Relaxed structures from a DFT study of these cases:
- a 2-atom Cu cluster on Si(111), with one H on each top Si atom
- a single Cu adatom on Si(111), with one H on each top Si atom
- a 3-atom Cu cluster on Si(111), with one H on each top Si atom
- a 4-atom Cu cluster on Si(111), with one H on each top Si atom
- a 5-atom Cu cluster on Si(111), with one H on each top Si atom
- a 6-atom Cu cluster on Si(111), with one H on each top Si atom

They can include metastable forms and reference structures, such as a clean host or a free molecule. Learned potentials proposed many of the starting structures, and made any amorphous part.

A slab (Cu2H18Si54), relaxed in PBEsol with the first 27 atoms held:
74
Lattice="11.531 0 0 -5.7655 9.9861 0 0 0 28.5" pbc="T T F"
H 1.922 1.11 2
H 5.766 1.11 2
H 9.609 1.11 2
H 0 4.438 2
H 3.844 4.438 2
H 7.687 4.438 2
H -1.922 7.767 2
H 1.922 7.767 2
H 5.766 7.767 2
Si 1.922 1.11 3.496
Si 5.766 1.11 3.496
Si 9.609 1.11 3.496
Si 0 4.438 3.496
Si 3.844 4.438 3.496
Si 7.687 4.438 3.496
Si -1.922 7.767 3.496
Si 1.922 7.767 3.496
Si 5.766 7.767 3.496
Si 0 0 4.28
Si 3.844 0 4.28
Si 7.687 0 4.28
Si -1.922 3.329 4.28
Si 1.922 3.329 4.28
Si 5.766 3.329 4.28
Si -3.844 6.657 4.28
Si 0 6.657 4.28
Si 3.844 6.657 4.28
Si 0.015 0.002 6.627
Si 3.829 0.002 6.627
Si 7.688 0 6.589
Si -1.913 3.341 6.627
Si 1.922 3.329 6.628
Si 5.757 3.341 6.627
Si -0.006 6.644 6.627
Si 3.85 6.644 6.627
Si -3.844 6.657 6.655
Si 7.688 2.216 7.337
Si 0.003 8.878 7.337
Si 3.842 8.877 7.338
Si 0.002 2.221 7.416
Si 3.841 2.221 7.416
Si 1.922 5.545 7.417
Si -1.924 5.549 7.464
Si 5.767 5.548 7.464
Si -3.844 8.875 7.463
Si 7.689 2.195 9.652
Si 0.022 8.887 9.652
Si 3.832 8.883 9.653
Si -0.004 2.219 9.77
Si 3.847 2.217 9.769
Si -1.905 5.538 9.845
Si 5.745 5.533 9.844
Si 1.92 5.552 9.77
Si -3.841 8.901 9.844
Si 5.788 1.097 10.462
Si 9.59 1.094 10.462
Si 1.925 7.791 10.462
Si 1.921 1.136 10.568
Si 7.681 4.313 10.635
Si 0.019 4.427 10.569
Si 3.82 4.425 10.568
Si -1.817 7.835 10.634
Si 5.667 7.824 10.641
Cu -3.837 6.654 10.796
H 5.839 1.067 11.968
H 9.538 1.066 11.968
H 1.924 7.85 11.969
H 1.922 1.169 12.074
H 7.677 3.905 12.081
H 0.049 4.41 12.076
H 3.792 4.408 12.075
H -1.465 8.043 12.081
H 5.298 8.037 12.083
Cu 7.647 6.681 13.04

A slab (Cu2H18Si54), relaxed in rev-vdW-DF2 with the first 27 atoms held:
74
Lattice="11.531 0 0 -5.7655 9.9861 0 0 0 28.5" pbc="T T F"
H 1.922 1.11 2
H 5.766 1.11 2
H 9.609 1.11 2
H 0 4.438 2
H 3.844 4.438 2
H 7.687 4.438 2
H -1.922 7.767 2
H 1.922 7.767 2
H 5.766 7.767 2
Si 1.922 1.11 3.496
Si 5.766 1.11 3.496
Si 9.609 1.11 3.496
Si 0 4.438 3.496
Si 3.844 4.438 3.496
Si 7.687 4.438 3.496
Si -1.922 7.767 3.496
Si 1.922 7.767 3.496
Si 5.766 7.767 3.496
Si 0 0 4.28
Si 3.844 0 4.28
Si 7.687 0 4.28
Si -1.922 3.329 4.28
Si 1.922 3.329 4.28
Si 5.766 3.329 4.28
Si -3.844 6.657 4.28
Si 0 6.657 4.28
Si 3.844 6.657 4.28
Si 0.018 0.001 6.639
Si 3.826 0.001 6.639
Si 7.687 0 6.593
Si -1.912 3.344 6.639
Si 1.922 3.329 6.639
Si 5.756 3.344 6.639
Si -0.008 6.641 6.639
Si 3.852 6.641 6.639
Si -3.844 6.657 6.666
Si 0.003 2.22 7.439
Si 3.841 2.22 7.439
Si 7.687 2.215 7.351
Si 1.922 5.545 7.439
Si 0.004 8.879 7.351
Si 3.84 8.879 7.35
Si -1.928 5.551 7.496
Si 5.772 5.551 7.496
Si -3.843 8.87 7.496
Si 7.687 2.185 9.672
Si 0.03 8.894 9.672
Si 3.813 8.894 9.672
Si -0.001 2.218 9.802
Si 3.845 2.218 9.801
Si 1.922 5.55 9.802
Si -1.908 5.54 9.889
Si 5.753 5.541 9.89
Si -3.844 8.891 9.89
Si 5.786 1.098 10.504
Si 9.589 1.098 10.504
Si 1.922 7.79 10.504
Si 1.922 1.133 10.612
Si 0.021 4.426 10.612
Si 3.823 4.426 10.612
Si 7.688 4.303 10.653
Si -1.804 7.834 10.653
Si 5.648 7.835 10.652
Cu -3.842 6.657 11.012
H 5.845 1.063 12.008
H 9.529 1.063 12.008
H 1.922 7.86 12.008
H 1.922 1.174 12.117
H 7.689 3.906 12.1
H 0.056 4.406 12.117
H 3.788 4.406 12.117
H -1.46 8.031 12.1
H 5.306 8.032 12.099
Cu -3.845 6.658 13.292

A slab (Cu3H18Si54, net moment 1 μB), relaxed in r2SCAN+rVV10 with the first 27 atoms held:
75
Lattice="11.531 0 0 -5.7655 9.9861 0 0 0 28.5" pbc="T T F"
H 1.922 1.11 2
H 5.766 1.11 2
H 9.609 1.11 2
H 0 4.438 2
H 3.844 4.438 2
H 7.687 4.438 2
H -1.922 7.767 2
H 1.922 7.767 2
H 5.766 7.767 2
Si 1.922 1.11 3.496
Si 5.766 1.11 3.496
Si 9.609 1.11 3.496
Si 0 4.438 3.496
Si 3.844 4.438 3.496
Si 7.687 4.438 3.496
Si -1.922 7.767 3.496
Si 1.922 7.767 3.496
Si 5.766 7.767 3.496
Si 0 0 4.28
Si 3.844 0 4.28
Si 7.687 0 4.28
Si -1.922 3.329 4.28
Si 1.922 3.329 4.28
Si 5.766 3.329 4.28
Si -3.844 6.657 4.28
Si 0 6.657 4.28
Si 3.844 6.657 4.28
Si 3.85 0.005 6.634
Si -1.914 3.323 6.628
Si 1.93 3.322 6.643
Si 5.764 3.32 6.634
Si -3.837 6.656 6.614
Si 0.009 6.654 6.63
Si 3.846 6.658 6.628
Si -5.765 9.984 6.627
Si 1.925 9.984 6.631
Si 0.004 2.211 7.419
Si 7.692 2.217 7.412
Si -1.921 5.547 7.385
Si 1.931 5.546 7.421
Si 5.774 5.546 7.378
Si -3.838 8.873 7.383
Si 0.004 8.874 7.413
Si 3.847 8.875 7.416
Si 3.849 2.215 7.459
Si -1.958 5.567 9.732
Si 5.78 5.552 9.715
Si -3.839 8.871 9.721
Si 0.009 2.186 9.789
Si 3.861 2.205 9.845
Si 7.696 2.215 9.764
Si 1.946 5.562 9.79
Si 0.006 8.872 9.766
Si 3.855 8.872 9.77
Si -0.027 4.452 10.432
Si 9.606 1.103 10.538
Si 7.679 4.434 10.512
Si -1.924 7.774 10.514
Si 1.927 7.778 10.54
Si 5.784 7.759 10.503
Si 1.926 1.067 10.586
Si 5.795 1.094 10.557
Si 3.883 4.461 10.556
H 9.609 1.104 12.035
H 7.679 4.46 12.008
H -0.201 4.553 12.025
H 5.805 7.742 12
H -1.942 7.756 12.009
H 1.927 7.774 12.037
H 2.119 0.315 12.102
H 5.853 1.063 12.05
H 4.512 4.747 12.084
Cu 1.177 3.666 12.224
Cu 2.386 1.737 12.722
Cu 3.466 3.735 12.697

A slab (Cu3H18Si54, net moment 0.3 μB), relaxed in r2SCAN+rVV10 with the first 27 atoms held:
75
Lattice="11.531 0 0 -5.7655 9.9861 0 0 0 28.5" pbc="T T F"
H 1.922 1.11 2
H 5.766 1.11 2
H 9.609 1.11 2
H 0 4.438 2
H 3.844 4.438 2
H 7.687 4.438 2
H -1.922 7.767 2
H 1.922 7.767 2
H 5.766 7.767 2
Si 1.922 1.11 3.496
Si 5.766 1.11 3.496
Si 9.609 1.11 3.496
Si 0 4.438 3.496
Si 3.844 4.438 3.496
Si 7.687 4.438 3.496
Si -1.922 7.767 3.496
Si 1.922 7.767 3.496
Si 5.766 7.767 3.496
Si 0 0 4.28
Si 3.844 0 4.28
Si 7.687 0 4.28
Si -1.922 3.329 4.28
Si 1.922 3.329 4.28
Si 5.766 3.329 4.28
Si -3.844 6.657 4.28
Si 0 6.657 4.28
Si 3.844 6.657 4.28
Si -1.908 3.326 6.629
Si 1.911 3.329 6.631
Si 5.77 3.326 6.595
Si -3.833 6.663 6.627
Si 0.001 6.656 6.631
Si 3.837 6.667 6.631
Si -5.762 9.984 6.647
Si -1.922 9.974 6.627
Si 1.93 9.975 6.629
Si 3.85 2.22 7.338
Si 7.686 2.22 7.347
Si 5.768 5.542 7.338
Si 0.002 2.213 7.438
Si -1.918 5.545 7.414
Si 1.922 5.548 7.415
Si -3.839 8.874 7.428
Si 0.004 8.874 7.414
Si 3.85 8.878 7.438
Si 7.641 2.245 9.67
Si 3.905 2.255 9.658
Si 5.765 5.477 9.658
Si -0.013 2.251 9.811
Si -1.925 5.549 9.766
Si 1.921 5.548 9.767
Si -3.827 8.867 9.801
Si -0.003 8.878 9.767
Si 3.81 8.872 9.811
Si 5.768 1.121 10.488
Si 2.02 1.194 10.509
Si 3.854 4.433 10.485
Si 7.679 4.43 10.488
Si 5.742 7.64 10.509
Si 9.502 1.172 10.572
Si -0.003 4.469 10.559
Si -1.91 7.76 10.55
Si 1.894 7.755 10.559
Cu 11.515 0.009 10.889
H 5.757 1.182 11.984
H 9.294 1.292 12.049
H 2.436 1.616 12.028
H 3.917 4.396 11.98
H 7.62 4.409 11.984
H 5.583 7.069 12.028
H -1.909 7.759 12.048
H 0 4.476 12.055
H 1.889 7.748 12.055
Cu 1.51 0.447 12.681
Cu 6.133 8.455 12.681

A slab (Cu3H18Si54, net moment 1 μB), relaxed in r2SCAN+rVV10 with the first 27 atoms held:
75
Lattice="11.531 0 0 -5.7655 9.9861 0 0 0 28.5" pbc="T T F"
H 1.922 1.11 2
H 5.766 1.11 2
H 9.609 1.11 2
H 0 4.438 2
H 3.844 4.438 2
H 7.687 4.438 2
H -1.922 7.767 2
H 1.922 7.767 2
H 5.766 7.767 2
Si 1.922 1.11 3.496
Si 5.766 1.11 3.496
Si 9.609 1.11 3.496
Si 0 4.438 3.496
Si 3.844 4.438 3.496
Si 7.687 4.438 3.496
Si -1.922 7.767 3.496
Si 1.922 7.767 3.496
Si 5.766 7.767 3.496
Si 0 0 4.28
Si 3.844 0 4.28
Si 7.687 0 4.28
Si -1.922 3.329 4.28
Si 1.922 3.329 4.28
Si 5.766 3.329 4.28
Si -3.844 6.657 4.28
Si 0 6.657 4.28
Si 3.844 6.657 4.28
Si 3.839 0.003 6.626
Si 7.687 0 6.634
Si -1.918 3.334 6.63
Si 1.923 3.326 6.622
Si 5.762 3.332 6.627
Si -3.836 6.654 6.628
Si -0.007 6.659 6.625
Si 3.85 6.661 6.628
Si 5.763 9.984 6.631
Si 0.004 2.22 7.407
Si 3.843 2.22 7.416
Si 7.686 2.224 7.404
Si -1.917 5.548 7.429
Si 1.922 5.549 7.377
Si 5.771 5.551 7.412
Si -3.845 8.874 7.412
Si -0.006 8.878 7.405
Si 3.843 8.875 7.429
Si 1.902 5.493 9.712
Si 3.846 2.221 9.767
Si 7.67 2.238 9.753
Si 0.035 2.277 9.763
Si -1.886 5.532 9.782
Si 5.776 5.54 9.763
Si -3.833 8.878 9.763
Si -0.019 8.881 9.754
Si 3.874 8.85 9.797
Si 9.605 1.117 10.436
Si 1.911 7.75 10.439
Si 1.925 1.109 10.528
Si 5.767 1.108 10.529
Si 3.845 4.444 10.514
Si 7.706 4.448 10.535
Si 5.799 7.749 10.546
Si -1.922 7.753 10.534
Si -0.008 4.465 10.7
H 1.93 1.1 12.025
H 5.779 1.102 12.024
H 9.609 1.097 12.039
H 7.69 4.427 12.031
H 3.823 4.46 12.013
Cu 1.289 6.063 12.035
H 1.869 7.656 12.035
H 5.798 7.749 12.041
H -1.914 7.776 12.029
Cu -0.832 2.349 12.115
Cu 0.253 4.207 12.956
H -0.29 2.814 13.604

A slab (Cu3H18Si54, net moment 0.8 μB), relaxed in PBEsol with the first 27 atoms held:
75
Lattice="11.531 0 0 -5.7655 9.9861 0 0 0 28.5" pbc="T T F"
H 1.922 1.11 2
H 5.766 1.11 2
H 9.609 1.11 2
H 0 4.438 2
H 3.844 4.438 2
H 7.687 4.438 2
H -1.922 7.767 2
H 1.922 7.767 2
H 5.766 7.767 2
Si 1.922 1.11 3.496
Si 5.766 1.11 3.496
Si 9.609 1.11 3.496
Si 0 4.438 3.496
Si 3.844 4.438 3.496
Si 7.687 4.438 3.496
Si -1.922 7.767 3.496
Si 1.922 7.767 3.496
Si 5.766 7.767 3.496
Si 0 0 4.28
Si 3.844 0 4.28
Si 7.687 0 4.28
Si -1.922 3.329 4.28
Si 1.922 3.329 4.28
Si 5.766 3.329 4.28
Si -3.844 6.657 4.28
Si 0 6.657 4.28
Si 3.844 6.657 4.28
Si 3.85 0.009 6.627
Si 7.687 0.001 6.624
Si -1.911 3.32 6.629
Si 1.93 3.325 6.639
Si 5.761 3.318 6.627
Si -3.832 6.648 6.595
Si 0.01 6.655 6.628
Si 3.845 6.662 6.62
Si 5.763 9.984 6.621
Si 5.776 5.549 7.334
Si -3.84 8.864 7.33
Si 0.013 2.208 7.413
Si 3.846 2.218 7.445
Si 7.69 2.219 7.398
Si -1.921 5.546 7.363
Si 1.935 5.546 7.405
Si 0.001 8.876 7.397
Si 3.842 8.879 7.398
Si -3.851 8.832 9.65
Si 7.682 2.221 9.743
Si -2.006 5.594 9.7
Si 5.799 5.576 9.655
Si -0.006 8.88 9.743
Si 3.843 8.878 9.742
Si -0.027 2.201 9.784
Si 3.856 2.212 9.833
Si 1.924 5.585 9.771
Si -0.071 4.485 10.364
Si 3.898 4.494 10.443
Si 1.908 1.027 10.451
Si 5.782 1.1 10.534
Si 9.581 1.101 10.52
Si 7.66 4.437 10.487
Si -1.936 7.789 10.485
Si 1.916 7.797 10.517
Si 5.77 7.765 10.466
H 1.944 0.329 11.993
H 5.806 1.086 12.043
H 9.587 1.099 12.028
H 7.647 4.482 11.994
H -0.219 4.57 11.986
H 4.444 4.838 11.992
H 5.822 7.737 11.974
H -1.983 7.782 11.992
H 1.921 7.787 12.025
Cu 1.149 3.683 12.104
Cu 2.339 1.749 12.575
Cu 3.424 3.759 12.559

A slab (Cu3H18Si54), relaxed in rev-vdW-DF2 with the first 27 atoms held:
75
Lattice="11.531 0 0 -5.7655 9.9861 0 0 0 28.5" pbc="T T F"
H 1.922 1.11 2
H 5.766 1.11 2
H 9.609 1.11 2
H 0 4.438 2
H 3.844 4.438 2
H 7.687 4.438 2
H -1.922 7.767 2
H 1.922 7.767 2
H 5.766 7.767 2
Si 1.922 1.11 3.496
Si 5.766 1.11 3.496
Si 9.609 1.11 3.496
Si 0 4.438 3.496
Si 3.844 4.438 3.496
Si 7.687 4.438 3.496
Si -1.922 7.767 3.496
Si 1.922 7.767 3.496
Si 5.766 7.767 3.496
Si 0 0 4.28
Si 3.844 0 4.28
Si 7.687 0 4.28
Si -1.922 3.329 4.28
Si 1.922 3.329 4.28
Si 5.766 3.329 4.28
Si -3.844 6.657 4.28
Si 0 6.657 4.28
Si 3.844 6.657 4.28
Si -0.001 0.002 6.635
Si 3.847 0.003 6.636
Si 7.689 -0.001 6.637
Si -1.919 3.325 6.635
Si 5.764 3.324 6.636
Si -3.84 6.657 6.609
Si 0.007 6.656 6.635
Si 3.842 6.657 6.635
Si 1.925 3.327 6.651
Si 0 2.217 7.435
Si 3.846 2.217 7.444
Si 7.689 2.216 7.419
Si -1.924 5.55 7.37
Si 1.926 5.548 7.439
Si 5.774 5.549 7.365
Si -3.841 8.87 7.367
Si 0.003 8.876 7.419
Si 3.844 8.877 7.42
Si -1.965 5.574 9.709
Si 5.815 5.572 9.7
Si -3.841 8.821 9.703
Si -0.021 2.2 9.814
Si 3.869 2.205 9.828
Si 7.69 2.219 9.776
Si 1.928 5.572 9.821
Si 0.002 8.875 9.776
Si 3.848 8.873 9.777
Si 1.921 1.041 10.466
Si 7.69 4.442 10.522
Si -0.051 4.465 10.463
Si 3.908 4.47 10.47
Si -1.923 7.764 10.523
Si 5.775 7.76 10.52
Si 5.791 1.094 10.569
Si 9.59 1.095 10.566
Si 1.924 7.79 10.568
H 1.908 0.495 12.037
H 7.685 4.485 12.029
H -0.506 4.728 12.041
H 4.418 4.739 12.039
H -1.962 7.745 12.03
H 5.816 7.736 12.027
H 5.8 1.089 12.078
H 9.593 1.096 12.075
H 1.925 7.792 12.076
Cu 1.956 1.986 12.612
Cu 0.823 4.017 12.579
Cu 3.147 3.98 12.626

A slab (Cu3H18Si54), relaxed in PBEsol with the first 27 atoms held:
75
Lattice="11.531 0 0 -5.7655 9.9861 0 0 0 28.5" pbc="T T F"
H 1.922 1.11 2
H 5.766 1.11 2
H 9.609 1.11 2
H 0 4.438 2
H 3.844 4.438 2
H 7.687 4.438 2
H -1.922 7.767 2
H 1.922 7.767 2
H 5.766 7.767 2
Si 1.922 1.11 3.496
Si 5.766 1.11 3.496
Si 9.609 1.11 3.496
Si 0 4.438 3.496
Si 3.844 4.438 3.496
Si 7.687 4.438 3.496
Si -1.922 7.767 3.496
Si 1.922 7.767 3.496
Si 5.766 7.767 3.496
Si 0 0 4.28
Si 3.844 0 4.28
Si 7.687 0 4.28
Si -1.922 3.329 4.28
Si 1.922 3.329 4.28
Si 5.766 3.329 4.28
Si -3.844 6.657 4.28
Si 0 6.657 4.28
Si 3.844 6.657 4.28
Si -1.907 3.329 6.627
Si 1.909 3.331 6.627
Si 5.772 3.325 6.591
Si -3.832 6.665 6.623
Si 0 6.657 6.627
Si 3.835 6.668 6.627
Si -5.764 9.985 6.643
Si -1.923 9.972 6.623
Si 1.929 9.973 6.627
Si 3.849 2.22 7.322
Si 7.688 2.219 7.337
Si 5.767 5.542 7.322
Si 0.002 2.213 7.432
Si -1.919 5.547 7.408
Si 1.92 5.549 7.407
Si -3.843 8.876 7.42
Si 0.002 8.874 7.408
Si 3.85 8.878 7.432
Si 3.912 2.261 9.638
Si 5.764 5.467 9.638
Si 7.638 2.247 9.658
Si -0.018 2.257 9.8
Si -1.929 5.555 9.758
Si 1.918 5.55 9.755
Si -3.835 8.872 9.792
Si -0.009 8.879 9.758
Si 3.802 8.873 9.8
Si 5.767 1.122 10.475
Si 2.023 1.207 10.482
Si 3.849 4.435 10.47
Si 7.677 4.431 10.475
Si -0.007 4.475 10.545
Si 5.732 7.63 10.482
Si -1.919 7.766 10.54
Si 1.887 7.755 10.545
Si 9.498 1.174 10.561
Cu 11.511 0.011 10.853
H 5.751 1.189 11.981
H 2.438 1.639 12.018
H 3.919 4.395 11.976
H 7.612 4.411 11.981
H 5.565 7.055 12.018
H -1.929 7.771 12.049
H 9.295 1.292 12.051
H -0.003 4.478 12.052
H 1.886 7.749 12.052
Cu 1.535 0.43 12.629
Cu 6.16 8.442 12.629

A slab (Cu3H18Si54), relaxed in rev-vdW-DF2 with the first 27 atoms held:
75
Lattice="11.531 0 0 -5.7655 9.9861 0 0 0 28.5" pbc="T T F"
H 1.922 1.11 2
H 5.766 1.11 2
H 9.609 1.11 2
H 0 4.438 2
H 3.844 4.438 2
H 7.687 4.438 2
H -1.922 7.767 2
H 1.922 7.767 2
H 5.766 7.767 2
Si 1.922 1.11 3.496
Si 5.766 1.11 3.496
Si 9.609 1.11 3.496
Si 0 4.438 3.496
Si 3.844 4.438 3.496
Si 7.687 4.438 3.496
Si -1.922 7.767 3.496
Si 1.922 7.767 3.496
Si 5.766 7.767 3.496
Si 0 0 4.28
Si 3.844 0 4.28
Si 7.687 0 4.28
Si -1.922 3.329 4.28
Si 1.922 3.329 4.28
Si 5.766 3.329 4.28
Si -3.844 6.657 4.28
Si 0 6.657 4.28
Si 3.844 6.657 4.28
Si -1.908 3.328 6.637
Si 1.909 3.33 6.639
Si 5.77 3.326 6.6
Si -3.833 6.665 6.636
Si 0.001 6.657 6.639
Si 3.836 6.668 6.639
Si -1.923 9.973 6.636
Si 1.93 9.974 6.637
Si -5.763 9.985 6.656
Si 3.85 2.22 7.348
Si 5.768 5.542 7.348
Si 7.685 2.22 7.358
Si -1.918 5.546 7.431
Si 1.921 5.548 7.432
Si 0.003 8.874 7.431
Si 0.002 2.213 7.457
Si -3.842 8.876 7.45
Si 3.85 8.878 7.457
Si 7.635 2.25 9.686
Si 3.908 2.257 9.673
Si 5.764 5.474 9.673
Si -0.015 2.255 9.839
Si 1.92 5.549 9.791
Si -1.926 5.551 9.791
Si -3.829 8.868 9.835
Si -0.005 8.879 9.791
Si 3.805 8.871 9.839
Si 5.766 1.122 10.518
Si 2.023 1.202 10.536
Si 3.854 4.433 10.513
Si 7.676 4.432 10.518
Si 5.736 7.634 10.536
Si 9.493 1.177 10.598
Si -0.004 4.472 10.593
Si -1.911 7.761 10.585
Si 1.891 7.754 10.593
Cu 11.508 0.014 10.975
H 5.755 1.189 12.023
H 3.922 4.393 12.018
H 7.613 4.408 12.023
H 9.271 1.304 12.083
H 2.435 1.636 12.052
H -0.002 4.477 12.099
H 5.565 7.06 12.052
H 1.888 7.749 12.099
H -1.907 7.758 12.092
Cu 1.54 0.442 12.771
Cu 6.154 8.432 12.771

A slab (Cu4H18Si54), relaxed in r2SCAN+rVV10 with the first 27 atoms held:
76
Lattice="11.531 0 0 -5.7655 9.9861 0 0 0 28.5" pbc="T T F"
H 1.922 1.11 2
H 5.766 1.11 2
H 9.609 1.11 2
H 0 4.438 2
H 3.844 4.438 2
H 7.687 4.438 2
H -1.922 7.767 2
H 1.922 7.767 2
H 5.766 7.767 2
Si 1.922 1.11 3.496
Si 5.766 1.11 3.496
Si 9.609 1.11 3.496
Si 0 4.438 3.496
Si 3.844 4.438 3.496
Si 7.687 4.438 3.496
Si -1.922 7.767 3.496
Si 1.922 7.767 3.496
Si 5.766 7.767 3.496
Si 0 0 4.28
Si 3.844 0 4.28
Si 7.687 0 4.28
Si -1.922 3.329 4.28
Si 1.922 3.329 4.28
Si 5.766 3.329 4.28
Si -3.844 6.657 4.28
Si 0 6.657 4.28
Si 3.844 6.657 4.28
Si 11.527 0.003 6.612
Si -1.922 3.332 6.631
Si 5.771 3.326 6.63
Si 1.927 3.353 6.642
Si 0.014 6.65 6.648
Si 3.825 6.641 6.642
Si -3.838 6.658 6.623
Si -1.92 9.98 6.623
Si 1.919 9.984 6.63
Si 0.006 2.22 7.394
Si 3.842 2.214 7.403
Si 7.69 2.217 7.428
Si -1.922 5.552 7.428
Si 5.769 5.552 7.404
Si -3.854 8.883 7.391
Si -0.004 8.874 7.429
Si 3.846 8.871 7.393
Si 1.915 5.552 7.536
Si 0.011 2.215 9.733
Si 3.859 2.176 9.748
Si -3.872 8.893 9.731
Si 3.851 8.867 9.731
Si 7.701 2.21 9.783
Si -1.919 5.535 9.792
Si 5.809 5.556 9.75
Si 0.013 8.879 9.795
Si 1.952 5.532 9.998
Si 1.92 1.113 10.533
Si 9.631 1.095 10.523
Si 3.942 4.38 10.517
Si -1.956 7.785 10.483
Si 5.76 7.767 10.532
Si 5.775 1.105 10.555
Si -0.039 4.39 10.604
Si 7.696 4.431 10.554
Si 1.945 7.824 10.612
H 1.917 1.099 12.027
H 5.75 1.112 12.049
H 9.651 1.083 12.019
H 7.68 4.45 12.049
H 5.771 7.778 12.027
H -2.206 7.924 12.044
H -0.168 3.774 12.113
H 4.237 4.206 12.062
H 2.464 8.227 12.115
Cu -0.772 7.138 12.382
Cu 2.84 5.026 12.512
Cu 0.455 5.115 12.718
Cu 1.582 7.048 12.73

A slab (Cu4H18Si54), relaxed in r2SCAN+rVV10 with the first 27 atoms held:
76
Lattice="11.531 0 0 -5.7655 9.9861 0 0 0 28.5" pbc="T T F"
H 1.922 1.11 2
H 5.766 1.11 2
H 9.609 1.11 2
H 0 4.438 2
H 3.844 4.438 2
H 7.687 4.438 2
H -1.922 7.767 2
H 1.922 7.767 2
H 5.766 7.767 2
Si 1.922 1.11 3.496
Si 5.766 1.11 3.496
Si 9.609 1.11 3.496
Si 0 4.438 3.496
Si 3.844 4.438 3.496
Si 7.687 4.438 3.496
Si -1.922 7.767 3.496
Si 1.922 7.767 3.496
Si 5.766 7.767 3.496
Si 0 0 4.28
Si 3.844 0 4.28
Si 7.687 0 4.28
Si -1.922 3.329 4.28
Si 1.922 3.329 4.28
Si 5.766 3.329 4.28
Si -3.844 6.657 4.28
Si 0 6.657 4.28
Si 3.844 6.657 4.28
Si 1.925 3.328 6.632
Si 5.765 3.333 6.628
Si 9.602 3.333 6.618
Si 0 6.663 6.632
Si 3.843 6.657 6.631
Si 7.684 6.657 6.628
Si -5.761 9.983 6.632
Si -1.913 9.981 6.642
Si 1.917 9.981 6.632
Si -0.012 2.225 7.399
Si 3.849 2.22 7.429
Si 7.684 2.219 7.404
Si 1.918 5.548 7.421
Si -1.925 5.551 7.405
Si 5.762 5.551 7.43
Si -3.84 8.872 7.433
Si 3.843 8.879 7.419
Si 0.003 8.873 7.464
Si 7.658 2.216 9.746
Si -0.075 2.26 9.745
Si -1.934 5.578 9.747
Si 3.848 2.24 9.793
Si 1.914 5.552 9.771
Si 5.766 5.55 9.785
Si -3.847 8.862 9.8
Si -0.003 8.872 9.846
Si 3.838 8.879 9.768
Si 1.856 1.153 10.426
Si 9.569 1.11 10.536
Si 7.695 4.435 10.529
Si -0.023 4.469 10.536
Si 5.757 1.128 10.617
Si 3.832 4.457 10.554
Si 1.937 7.76 10.564
Si 5.749 7.773 10.553
Si -1.936 7.758 10.652
H 9.582 1.126 12.03
H 1.773 1.203 12.015
H -0.029 4.444 12.03
H 7.709 4.426 12.025
H 3.825 4.452 12.049
H 5.745 7.78 12.049
Cu 3.154 0.248 12.092
H 6.433 1.415 12.136
H -1.708 6.928 12.147
H 2.002 7.726 12.056
Cu 5.433 0.359 12.741
Cu -1.404 8.331 12.774
Cu 0.417 8.659 14.178

A slab (Cu4H18Si54), relaxed in r2SCAN+rVV10 with the first 27 atoms held:
76
Lattice="11.531 0 0 -5.7655 9.9861 0 0 0 28.5" pbc="T T F"
H 1.922 1.11 2
H 5.766 1.11 2
H 9.609 1.11 2
H 0 4.438 2
H 3.844 4.438 2
H 7.687 4.438 2
H -1.922 7.767 2
H 1.922 7.767 2
H 5.766 7.767 2
Si 1.922 1.11 3.496
Si 5.766 1.11 3.496
Si 9.609 1.11 3.496
Si 0 4.438 3.496
Si 3.844 4.438 3.496
Si 7.687 4.438 3.496
Si -1.922 7.767 3.496
Si 1.922 7.767 3.496
Si 5.766 7.767 3.496
Si 0 0 4.28
Si 3.844 0 4.28
Si 7.687 0 4.28
Si -1.922 3.329 4.28
Si 1.922 3.329 4.28
Si 5.766 3.329 4.28
Si -3.844 6.657 4.28
Si 0 6.657 4.28
Si 3.844 6.657 4.28
Si 0 0.023 6.648
Si 3.841 0 6.627
Si 7.69 0 6.627
Si -1.897 3.322 6.642
Si 1.898 3.322 6.642
Si 5.766 3.326 6.608
Si -3.849 6.665 6.618
Si 0 6.665 6.626
Si 3.849 6.665 6.618
Si 3.841 2.227 7.381
Si 7.691 2.227 7.381
Si 5.766 5.539 7.378
Si -1.929 5.553 7.389
Si 1.929 5.554 7.389
Si -3.848 8.88 7.415
Si 0 8.884 7.415
Si 3.849 8.88 7.414
Si 0 2.22 7.543
Si 3.845 2.232 9.717
Si 7.686 2.232 9.717
Si 5.766 5.512 9.717
Si -1.956 5.592 9.73
Si 1.957 5.592 9.73
Si -3.835 8.89 9.777
Si 0 8.897 9.767
Si 3.836 8.89 9.775
Si 0.001 2.269 10.017
Si 5.766 1.14 10.499
Si 3.841 4.438 10.51
Si 7.692 4.438 10.511
Si 0 4.577 10.489
Si 5.766 7.729 10.452
Si -1.921 7.787 10.531
Si 1.922 7.787 10.53
Si 1.982 1.106 10.591
Si 9.551 1.105 10.589
H 5.766 1.166 11.996
H 3.855 4.444 12.006
H 7.678 4.444 12.006
H -0.001 4.911 12.034
H 5.763 7.47 12.021
H -1.927 7.762 12.027
H 1.93 7.764 12.026
H 2.591 1.326 12.094
H 8.943 1.318 12.092
Cu 5.77 9.106 12.323
Cu 0.003 3.287 12.466
Cu 1.121 1.189 12.705
Cu 10.415 1.188 12.702
